Relaxed structures: Fm-3m KCl(100) on P-4m2 InGaSb2(001) [zincblende (100)]

2 cells of KCl(100) on 2 of InGaSb2(001), with [010] along [110]; the film is strained by +0.7% and +0.7% in the plane and +0.1% along its normal. The learned potential PET-MAD placed the film on the substrate, for up to three pairs of terminations. DFT then relaxed up to 6 Å on each side of the interface, with the rest of the substrate held and the rest of the film rigid, and the same atoms of each slab alone.

The interface (12 Cl, 8 Ga, 8 In, 12 K and 16 Sb atoms), relaxed in r2SCAN+rVV10:
56
Lattice="4.4447 4.4447 0 -4.4447 4.4447 0 0 0 56" pbc="T T F"
In -0.002 0.01 7.272
Sb -0.004 2.684 7.423
Sb -0.002 6.226 7.421
Ga -2.228 2.229 8.967
Ga 2.219 2.226 8.966
Sb 2.245 4.449 10.494
Sb -2.244 4.451 10.495
In 0 0 12.192
In 0 4.445 12.192
Sb 0 2.222 13.9
Sb 0 6.667 13.9
Ga -2.222 2.222 15.386
Ga 2.222 2.222 15.386
Sb -2.222 4.445 16.873
Sb 2.222 4.445 16.873
In 0 0 18.581
In 0 4.445 18.581
Sb 0 2.222 20.288
Sb 0 6.667 20.288
Ga -2.222 2.222 21.775
Ga 2.222 2.222 21.775
Sb -2.222 4.445 23.261
Sb 2.222 4.445 23.261
In 0 0 24.969
In 0 4.445 24.969
Sb -0.004 2.237 26.669
Sb -0.004 6.649 26.657
Ga -2.213 6.625 28.161
Ga 2.206 6.624 28.161
Sb -2.657 4.422 29.698
Sb 2.65 4.421 29.701
In -0.004 4.25 30.244
Cl -0.01 3.067 32.958
K -2.368 5.164 33.153
K 2.347 5.166 33.156
Cl -0.012 7.225 33.256
K -0.009 2.958 36.218
Cl -2.273 5.135 36.266
Cl 2.254 5.136 36.267
K -0.01 7.319 36.271
Cl -0.011 2.909 39.368
K -2.233 5.131 39.368
K 2.212 5.131 39.368
Cl -0.011 7.354 39.368
K -0.011 2.909 42.492
Cl -2.233 5.131 42.492
Cl 2.212 5.131 42.492
K -0.011 7.354 42.492
Cl -0.016 2.907 45.615
K -2.222 5.139 45.617
K 2.223 5.139 45.617
Cl -0.016 7.352 45.615
K -0.01 2.909 48.716
Cl -2.234 5.129 48.733
Cl 2.211 5.129 48.733
K -0.01 7.354 48.716

The strained slab of Fm-3m KCl(100) alone (12 Cl and 12 K atoms), relaxed in r2SCAN+rVV10:
24
Lattice="4.4447 4.4447 0 -4.4447 4.4447 0 0 0 28.8" pbc="T T F"
Cl -0.01 2.906 6.605
K -2.239 5.13 6.632
K 2.223 5.128 6.632
Cl -0.008 7.352 6.598
K -0.012 2.906 9.716
Cl -2.237 5.124 9.719
Cl 2.209 5.123 9.719
K -0.011 7.339 9.716
Cl -0.011 2.898 12.837
K -2.233 5.12 12.837
K 2.211 5.12 12.837
Cl -0.011 7.342 12.837
K -0.011 2.898 15.96
Cl -2.233 5.12 15.96
Cl 2.211 5.12 15.96
K -0.011 7.342 15.96
Cl -0.016 2.896 19.084
K -2.222 5.128 19.086
K 2.222 5.128 19.086
Cl -0.016 7.341 19.084
K -0.011 2.897 22.185
Cl -2.234 5.117 22.202
Cl 2.211 5.117 22.202
K -0.011 7.342 22.185

The interface (12 Cl, 8 Ga, 8 In, 12 K and 16 Sb atoms), relaxed in r2SCAN+rVV10:
56
Lattice="4.4447 4.4447 0 -4.4447 4.4447 0 0 0 56" pbc="T T F"
Ga 2.224 2.224 7.211
Sb -2.216 4.168 7.218
Sb 2.224 4.727 7.223
In 0.003 0.003 9.005
In 0 4.449 9.008
Sb 0.005 2.225 10.739
Sb -0.005 6.671 10.74
Ga -2.222 2.222 12.207
Ga 2.222 2.222 12.207
Sb -2.222 4.445 13.694
Sb 2.222 4.445 13.694
In 0 0 15.401
In 0 4.445 15.401
Sb 0 2.222 17.109
Sb 0 6.667 17.109
Ga -2.222 2.222 18.595
Ga 2.222 2.222 18.595
Sb -2.222 4.445 20.082
Sb 2.222 4.445 20.082
In 0 0 21.79
In 0 4.445 21.79
Sb 0 2.222 23.497
Sb 0 6.667 23.497
Ga -2.222 2.222 24.984
Ga 2.222 2.222 24.984
Sb -2.221 4.439 26.457
Sb 2.224 4.449 26.459
In 0 4.43 28.16
In 0.003 8.872 28.159
Sb 0.297 2.21 29.944
Sb -0.293 6.655 29.948
Ga 2.225 6.638 30.34
Cl 2.232 6.532 33.026
K 0.025 4.303 33.12
K 0.005 8.754 33.116
Cl -2.207 6.51 33.424
Cl 0.015 4.299 36.295
K 2.232 6.527 36.284
Cl 0.008 8.746 36.294
K -2.209 6.519 36.373
K 0.018 4.295 39.428
Cl -2.204 6.517 39.428
Cl 2.241 6.517 39.428
K 0.018 8.739 39.428
Cl 0.018 4.295 42.551
K -2.204 6.517 42.551
K 2.241 6.517 42.551
Cl 0.018 8.739 42.551
K 0.029 4.303 45.676
Cl -2.209 6.516 45.674
Cl 2.236 6.516 45.674
K 0.029 8.747 45.676
Cl 0.018 4.292 48.792
K -2.204 6.517 48.775
K 2.241 6.517 48.775
Cl 0.018 8.737 48.792
